Relaxed surfaces of GaInO3 (C2/m)

Miller indices refer to the conventional cell with roughly a = 13.0 Å, b = 3.2 Å, c = 6.0 Å, beta = 101.8°. A slab's termination, or an adsorbate's site, needn't be the most stable one. Unless it was free, the lattice is the bulk crystal's, which may come from another functional.

A (100) slab (4 Ga, 4 In and 12 O atoms), relaxed in PBEsol:
20
Lattice="3.2298 0 0 0 6.0153 0 0 0 25.0569" pbc="T T F"
O 0 0.5 7.216
O 0 3.247 7.243
In 1.615 1.87 7.524
Ga 0 4.888 8.113
O 1.615 4.903 9.084
O 1.615 1.842 9.648
Ga 0 1.908 10.588
In 1.615 4.866 11.253
O 0 3.521 11.436
O 0 0.31 11.538
O 1.615 5.061 13.519
O 1.615 1.85 13.621
In 0 0.505 13.804
Ga 1.615 3.463 14.469
O 0 3.529 15.409
O 0 0.467 15.973
Ga 1.615 0.483 16.944
In 0 3.5 17.533
O 1.615 2.124 17.813
O 1.615 4.87 17.841

A (20-1) slab (6 Ga, 6 In and 18 O atoms), relaxed in PBEsol:
30
Lattice="3.2298 0 0 1.6149 7.8985 0 0 0 27.7797" pbc="T T F"
O 3.23 5.245 7.299
Ga 1.615 4.537 7.833
O 3.23 0.026 7.96
O 1.615 2.766 8.101
In 3.23 6.924 8.762
In 3.23 1.804 9.054
O 1.615 5.582 9.586
O 1.615 0.746 10.208
O 3.23 3.42 10.521
Ga 1.615 4.249 10.906
Ga 1.615 0.704 12.048
O 3.23 1.483 12.609
O 3.23 6.884 12.711
O 1.615 4.289 12.778
In 3.23 3.213 13.873
In 1.615 6.216 13.907
O 3.23 5.14 15.002
O 1.615 2.544 15.069
O 3.23 0.047 15.171
Ga 1.615 0.826 15.732
Ga 3.23 5.18 16.874
O 1.615 6.008 17.259
O 1.615 0.784 17.571
O 3.23 3.846 18.194
In 1.615 7.625 18.726
In 1.615 2.505 19.017
O 3.23 6.662 19.679
O 3.23 1.505 19.82
Ga 3.23 4.892 19.947
O 1.615 4.184 20.48

A (11-2) slab (10 Ga, 10 In and 30 O atoms), relaxed in PBEsol:
50
Lattice="6.6959 0 0 2.7545 8.3859 0 0 0 25.3607" pbc="T T F"
O 6.752 5.219 8.048
O 1.06 2.915 8.123
Ga 1.972 4.806 8.132
O 4.966 8.046 8.142
O 2.32 6.645 8.169
O 4.665 0.911 8.403
In 2.725 1.726 8.391
O 3.518 3.826 8.355
In 6.91 7.253 8.426
Ga 3.666 7.352 9.242
Ga 6.656 3.811 9.292
O 0.488 0.47 10.333
O 8.132 4.668 10.358
O 4.181 6.013 10.44
In 5.094 0.961 10.498
In 3.514 3.987 10.49
O 7.02 7.396 10.541
O 3.033 1.875 10.558
O 5.552 3.157 10.559
Ga 1.66 1.195 11.605
Ga 7.668 6.045 11.555
In 4.327 6.278 12.528
O 5.301 1.207 12.581
O 1.23 2.71 12.636
O 3.824 4.12 12.649
O 6.349 5.351 12.712
O 2.247 6.76 12.724
In 5.846 3.192 12.833
O 4.872 8.263 12.779
Ga 2.505 3.426 13.805
Ga 8.513 8.276 13.756
O 3.153 2.074 14.82
O 4.621 6.314 14.802
O 7.14 7.596 14.803
In 2.325 0.124 14.863
O 5.992 3.458 14.921
In 6.659 5.484 14.871
O 0.235 0.615 15.028
O 2.041 4.803 15.003
Ga 6.507 2.119 16.119
Ga 3.517 5.66 16.068
In 3.264 2.218 16.935
O 2.754 0.174 16.958
O 6.655 5.645 17.006
In 7.448 7.745 16.97
O 5.208 1.425 17.219
O 1.157 2.825 17.192
Ga 8.201 4.665 17.229
O 2.417 6.556 17.238
O 3.421 4.252 17.312

A (11-1) slab (8 Ga, 8 In and 24 O atoms), relaxed in PBEsol:
40
Lattice="6.6959 0 0 1.9756 6.5355 0 0 0 25.2413" pbc="T T F"
O 4.756 0.677 7.026
O 7.459 2.536 7.589
In 5.472 2.391 7.942
O 3.547 3.319 8.122
Ga 7 5.878 8.105
O 5.864 4.621 8.697
Ga 2.078 2.339 8.788
In 3.77 5.211 8.947
O 1.814 5.996 9.171
O 2.519 0.622 9.452
O 5.506 2.031 10.063
O 1.695 3.344 10.407
Ga 6.116 0.449 10.735
In 6.328 3.846 10.75
O 4.237 4.718 10.991
O 6.776 5.897 11.501
In 2.776 0.249 11.571
Ga 2.911 3.646 11.77
O 0.729 0.773 11.994
O 3.456 2.031 12.425
O 6.356 3.412 12.816
O 2.387 4.67 13.247
Ga 6.9 1.797 13.471
In 7.036 5.194 13.67
O 5.011 6.081 13.741
O 5.574 0.725 14.25
In 3.484 1.597 14.491
Ga 3.695 4.994 14.507
O 1.421 2.099 14.834
O 4.306 3.412 15.179
O 7.293 4.821 15.79
O 3.277 5.982 16.07
In 6.042 0.232 16.294
O 3.948 0.822 16.545
Ga 1.038 3.104 16.453
O 6.265 2.124 17.119
Ga 4.788 6.1 17.136
In 4.339 3.052 17.299
O 2.353 2.907 17.652
O 5.055 4.766 18.216

A (111) slab (8 Ga, 8 In and 24 O atoms), relaxed in PBEsol:
40
Lattice="6.6959 0 0 0.4176 6.8148 0 0 0 23.891" pbc="T T F"
O 4.096 1.901 7.118
O 1.986 4.093 7.164
O 6.31 6.262 7.182
In 1.505 6.07 7.822
In 4.046 3.735 7.927
Ga 4.637 0.434 8.024
Ga 0.912 2.95 8.009
O 3.676 5.87 8.407
O 1.171 1.285 8.559
O 6.103 3.731 8.722
O 5.013 0.992 9.842
O 3.192 3.408 9.863
O 1.145 5.667 9.958
Ga 6.541 4.401 10.422
In 0.339 0.938 10.527
In 3.242 5.397 10.611
Ga 3.753 1.936 10.815
O 2.456 0.655 11.25
O 0.341 2.898 11.332
O 5.247 5.311 11.379
O 4.25 2.582 12.512
O 6.623 0.423 12.641
O 2.46 4.994 12.559
Ga 5.744 5.957 13.076
In 6.254 2.495 13.28
In 2.044 0.139 13.364
Ga 2.956 3.491 13.469
O 1.656 2.225 13.933
O 4.067 0.086 14.049
O 6.305 4.484 14.028
O 3.393 4.161 15.169
O 1.63 6.607 15.332
O 5.82 2.022 15.484
Ga 4.442 0.643 15.867
Ga 1.889 4.943 15.882
In 5.451 4.158 15.964
In 1.296 1.823 16.069
O 3.187 1.631 16.709
O 0.815 3.8 16.727
O 5.401 5.991 16.773

A (20-3) slab (12 Ga, 12 In and 36 O atoms), relaxed in PBEsol with the first 28 atoms held:
60
Lattice="3.2298 0 0 1.6149 19.1872 0 0 0 28.494" pbc="T T F"
Ga 1.615 17.569 11.653
O 3.23 18.516 11.675
In 1.615 1.463 11.996
O 1.615 3.706 11.983
O 1.615 8.03 12.523
In 1.615 10.273 12.51
O 1.615 12.408 12.831
Ga 3.23 13.355 12.853
O 1.615 16.519 13.152
O 3.23 1.402 13.348
Ga 1.615 4.567 13.647
O 3.23 5.513 13.669
In 3.23 7.648 13.99
O 3.23 9.891 13.977
O 3.23 14.215 14.517
In 3.23 16.458 14.504
Ga 3.23 0.352 14.847
O 3.23 18.592 14.825
O 1.615 3.517 15.146
O 1.615 7.586 15.342
Ga 3.23 10.751 15.641
O 1.615 11.698 15.663
In 1.615 13.832 15.984
O 1.615 16.076 15.971
O 3.23 1.212 16.511
In 3.23 3.456 16.498
O 3.23 5.59 16.819
Ga 1.615 6.537 16.841
O 1.615 2.012 8.129
O 3.23 15.316 8.336
O 1.615 18.666 8.342
Ga 3.23 1.376 8.626
In 3.23 17.394 8.756
O 1.615 12.426 9.236
In 1.615 14.596 9.494
O 1.615 5.459 10.094
O 3.23 7.904 10.071
Ga 3.23 12.085 10.114
O 1.615 16.654 10.105
O 3.23 1.95 10.522
In 3.23 4.216 10.608
Ga 1.615 7.333 10.584
O 3.23 13.871 10.997
O 3.23 10.654 11.205
O 3.23 13.451 17.289
O 3.23 10.235 17.497
In 1.615 0.703 17.886
Ga 1.615 16.772 17.91
O 1.615 2.968 17.972
O 1.615 7.451 18.389
Ga 3.23 12.021 18.38
O 3.23 16.202 18.423
O 1.615 18.646 18.4
In 1.615 9.51 19
O 1.615 11.68 19.258
In 3.23 6.712 19.738
Ga 1.615 3.542 19.868
O 1.615 5.44 20.152
O 3.23 8.79 20.158
O 3.23 2.906 20.365

A (20-3) slab (18 Ga, 18 In and 54 O atoms), relaxed in PBEsol with the first 26 atoms held:
90
Lattice="3.2298 0 0 1.6149 19.1872 0 0 0 34.4759" pbc="T T F"
Ga 3.23 0.352 14.847
O 3.23 18.592 14.825
O 1.615 3.517 15.146
O 1.615 7.586 15.342
Ga 3.23 10.751 15.641
O 1.615 11.698 15.663
In 1.615 13.832 15.984
O 1.615 16.076 15.971
O 3.23 1.212 16.511
In 3.23 3.456 16.498
O 3.23 5.59 16.819
Ga 1.615 6.537 16.841
O 3.23 9.702 17.14
O 3.23 13.771 17.336
Ga 1.615 16.936 17.635
O 3.23 17.883 17.657
In 1.615 0.83 17.978
O 1.615 3.073 17.965
O 1.615 7.397 18.505
In 1.615 9.64 18.492
O 1.615 11.775 18.813
Ga 3.23 12.721 18.835
O 1.615 15.886 19.134
O 3.23 0.768 19.33
Ga 1.615 3.933 19.629
O 3.23 4.88 19.651
O 1.615 2.054 8.089
O 3.23 15.411 8.43
O 1.615 18.724 8.482
Ga 3.23 1.433 8.59
In 3.23 17.479 8.97
O 1.615 12.47 9.218
In 1.615 14.665 9.546
O 3.23 7.921 10.018
Ga 3.23 12.108 10.072
O 1.615 5.471 10.242
O 1.615 16.684 10.279
O 3.23 2.078 10.493
Ga 1.615 7.362 10.549
In 3.23 4.259 10.756
O 3.23 13.868 11.001
O 3.23 10.685 11.188
O 3.23 18.621 11.475
Ga 1.615 17.714 11.786
In 1.615 1.539 11.916
O 1.615 3.659 12.154
O 1.615 8.029 12.474
In 1.615 10.245 12.477
Ga 3.23 13.328 12.82
O 1.615 12.413 12.891
O 1.615 16.605 13.216
O 3.23 1.248 13.264
O 3.23 5.564 13.558
Ga 1.615 4.633 13.709
In 3.23 7.695 13.936
O 3.23 9.913 13.968
O 3.23 14.246 14.469
In 3.23 16.469 14.554
In 3.23 7.004 19.921
O 3.23 9.226 20.007
O 3.23 13.56 20.508
In 3.23 15.777 20.54
Ga 1.615 18.84 20.766
O 3.23 17.909 20.918
O 1.615 3.037 21.212
O 1.615 6.868 21.26
O 1.615 11.06 21.585
Ga 3.23 10.145 21.656
In 1.615 13.228 21.999
O 1.615 15.443 22.002
O 3.23 0.626 22.322
In 3.23 2.746 22.56
Ga 1.615 5.758 22.689
O 3.23 4.851 23.001
O 3.23 12.787 23.288
O 3.23 9.605 23.474
In 1.615 0.026 23.72
Ga 1.615 16.11 23.927
O 1.615 2.207 23.983
O 1.615 6.789 24.197
O 1.615 18.001 24.234
Ga 3.23 11.365 24.404
O 3.23 15.552 24.458
In 1.615 8.807 24.929
O 1.615 11.003 25.257
In 3.23 5.993 25.506
Ga 1.615 2.852 25.886
O 1.615 4.749 25.994
O 3.23 8.061 26.046
O 3.23 2.231 26.387

A (112) slab (10 Ga, 10 In and 30 O atoms), relaxed in PBEsol:
50
Lattice="6.6959 0 0 -0.3614 8.8193 0 0 0 24.7569" pbc="T T F"
O 5.451 2.949 6.996
O 0.136 0.103 7.799
In 0.379 2.183 7.886
Ga 4.154 2.927 8.257
O 2.352 2.552 8.434
O 3.362 7.412 8.412
O 1.321 5.878 8.655
In 1.31 7.964 8.828
Ga 4.888 8.338 8.762
O 4.417 4.598 9.156
O 4.671 1.253 9.26
Ga 3.005 5.768 9.629
In 6.47 5.04 9.821
O 0.042 2.845 9.932
O 5.98 7.253 9.88
O 1.91 0.357 10.549
In 2.096 2.494 10.71
O 1.902 4.658 10.81
Ga 5.446 1.836 10.855
O 3.402 6.973 11.147
O 4.06 2.849 11.531
In 5.408 7.272 11.939
Ga 2.18 8.104 11.941
O 5.898 5.102 11.958
O 5.869 0.597 12.087
O 1.234 2.769 12.67
Ga 4.562 4.081 12.815
In 1.335 4.913 12.818
O 0.845 7.083 12.799
O 3.044 0.516 13.226
O 3.34 5.211 13.609
Ga 1.658 1.529 13.902
O 4.84 7.527 13.947
In 5.008 0.871 14.047
O 5.194 3.008 14.208
O 0.366 0.52 14.824
O 0.762 4.931 14.877
In 0.272 7.145 14.935
Ga 3.737 6.417 15.128
O 2.433 2.112 15.497
O 2.325 7.586 15.601
In 5.432 4.221 15.929
Ga 1.854 3.846 15.995
O 5.421 6.306 16.102
O 4.752 0.813 16.323
O 3.38 4.772 16.344
Ga 2.95 0.438 16.5
In 0.029 1.182 16.871
O 0.272 3.262 16.958
O 1.653 0.416 17.761

A (010) slab (14 Ga, 14 In and 42 O atoms), relaxed in PBEsol:
70
Lattice="6.0153 0 0 -2.6639 12.7204 0 0 0 24.0295" pbc="T T F"
O 0.315 2.023 7.029
O 3.036 10.697 7.029
O 3.137 2.514 7.071
O 0.214 10.207 7.071
O 0.194 6.151 7.209
O 3.157 6.569 7.209
In 3.166 4.586 7.326
In 0.185 8.134 7.326
Ga 4.701 1.741 7.56
Ga -1.349 10.98 7.56
In 1.597 1.882 8.627
In 1.755 10.838 8.627
O 4.37 0.338 8.737
O -1.018 12.383 8.737
O 4.647 4.181 8.805
Ga 0.16 5.232 8.791
Ga 3.191 7.489 8.791
O -1.295 8.539 8.805
O 1.709 4.175 8.852
O 1.642 8.546 8.852
O 0.212 1.896 10.319
O 3.14 10.824 10.319
Ga 4.566 1.127 10.425
O 2.986 2.158 10.378
In 3.243 4.369 10.422
O 0.188 6.189 10.421
O 3.163 6.531 10.421
In 0.109 8.351 10.422
O 0.365 10.562 10.378
Ga -1.215 11.593 10.425
O 4.444 0.196 12.015
In 1.471 1.958 12.015
O 1.721 4.174 12.015
O 4.62 4.24 12.015
Ga 0.161 5.223 12.015
Ga 3.191 7.497 12.015
O -1.269 8.481 12.015
O 1.631 8.546 12.015
In 1.881 10.763 12.015
O -1.093 12.524 12.015
Ga 4.566 1.127 13.605
In 3.243 4.369 13.608
O 0.188 6.189 13.609
O 3.163 6.531 13.609
In 0.109 8.351 13.608
Ga -1.215 11.593 13.605
O 0.212 1.896 13.71
O 2.986 2.158 13.652
O 0.365 10.562 13.652
O 3.14 10.824 13.71
O 1.709 4.175 15.178
O 4.647 4.181 15.225
Ga 0.16 5.232 15.238
Ga 3.191 7.489 15.238
O -1.295 8.539 15.225
O 1.642 8.546 15.178
O 4.37 0.338 15.292
O -1.018 12.383 15.292
In 1.597 1.882 15.403
In 1.755 10.838 15.403
Ga 4.701 1.741 16.47
Ga -1.349 10.98 16.47
In 3.166 4.586 16.704
In 0.185 8.134 16.704
O 0.194 6.151 16.821
O 3.157 6.569 16.821
O 0.315 2.023 17
O 3.137 2.514 16.959
O 0.214 10.207 16.959
O 3.036 10.697 17
